Relaxed surfaces of DyNiSi2 (Cmcm)

Miller indices refer to the conventional cell with roughly a = 4.0 Å, b = 16.3 Å, c = 3.9 Å. A slab's termination, or an adsorbate's site, needn't be the most stable one. Unless it was free, the lattice is the bulk crystal's, which may come from another functional.

A (010) slab (2 Dy, 2 Ni and 4 Si atoms), relaxed in RPBE with the first 5 atoms held:
8
Lattice="4.0047 0 0 0 4.0238 0 0 0 22.4223" pbc="T T F"
Ni 1.001 0 6.44
Si 1.001 2.012 7.538
Si 3.003 0 7.553
Ni 3.003 2.012 8.811
Dy 1.001 0 10.005
Si 3.003 2.012 11.065
Si 1.001 2.012 12.56
Dy 3.003 0 13.216

A (010) slab with CO added as an adsorbate (1 C, 4 Dy, 4 Ni, 1 O and 8 Si atoms), relaxed in RPBE with the first 8 atoms held:
18
Lattice="4.0047 4.0238 0 -4.0047 4.0238 0 0 0 22.4223" pbc="T T F"
Dy -1.001 4.024 6.687
Dy 3.003 4.024 6.687
Si 1.001 2.012 7.344
Si 1.001 6.036 7.344
Si -1.001 2.012 8.83
Si -1.001 6.036 8.83
Dy -3.003 4.024 9.917
Dy 1.001 4.024 9.917
Ni -1.002 2.011 11.073
Ni -1.002 6.036 11.074
Si 0.999 2.02 12.342
Si -0.993 4.023 12.312
Si 3.002 4.024 12.313
Si 1 6.024 12.342
Ni -3 4.021 13.423
Ni 1.005 4.021 13.506
C 1.022 4.011 15.32
O 1.041 3.996 16.475

A (010) slab with CO added as an adsorbate (1 C, 4 Dy, 4 Ni, 1 O and 8 Si atoms), relaxed in RPBE with the first 10 atoms held:
18
Lattice="4.0047 4.0238 0 -4.0047 4.0238 0 0 0 22.4223" pbc="T T F"
Ni -3.003 4.024 6.44
Ni 1.001 4.024 6.44
Si 1.001 2.012 7.538
Si 1.001 6.036 7.538
Si -1.001 4.024 7.553
Si 3.003 4.024 7.553
Ni -1.001 2.012 8.811
Ni -1.001 6.036 8.811
Dy -3.003 4.024 10.005
Dy 1.001 4.024 10.005
Si -1.043 2.009 11.102
Si -0.955 6.064 11.06
Si 1.052 1.875 12.268
Si 0.911 6.06 12.575
Dy -0.917 3.878 13.446
Dy 2.766 4.03 13.56
C 1.005 2.454 14.132
O -0.205 1.941 14.643

A (010) slab with CO added as an adsorbate (1 C, 4 Dy, 4 Ni, 1 O and 8 Si atoms), relaxed in RPBE with the first 10 atoms held:
18
Lattice="4.0047 4.0238 0 -4.0047 4.0238 0 0 0 22.4223" pbc="T T F"
Ni -3.003 4.024 6.44
Ni 1.001 4.024 6.44
Si 1.001 2.012 7.538
Si 1.001 6.036 7.538
Si -1.001 4.024 7.553
Si 3.003 4.024 7.553
Ni -1.001 2.012 8.811
Ni -1.001 6.036 8.811
Dy -3.003 4.024 10.005
Dy 1.001 4.024 10.005
Si -1.001 2.007 11.068
Si -1.001 6.045 11.051
Si 1.047 2.007 12.516
Si 0.956 6.031 12.516
Dy -1.001 3.921 13.311
Dy 3.003 4.102 13.326
C -1.001 2.141 14.907
O -1.001 1.112 15.551
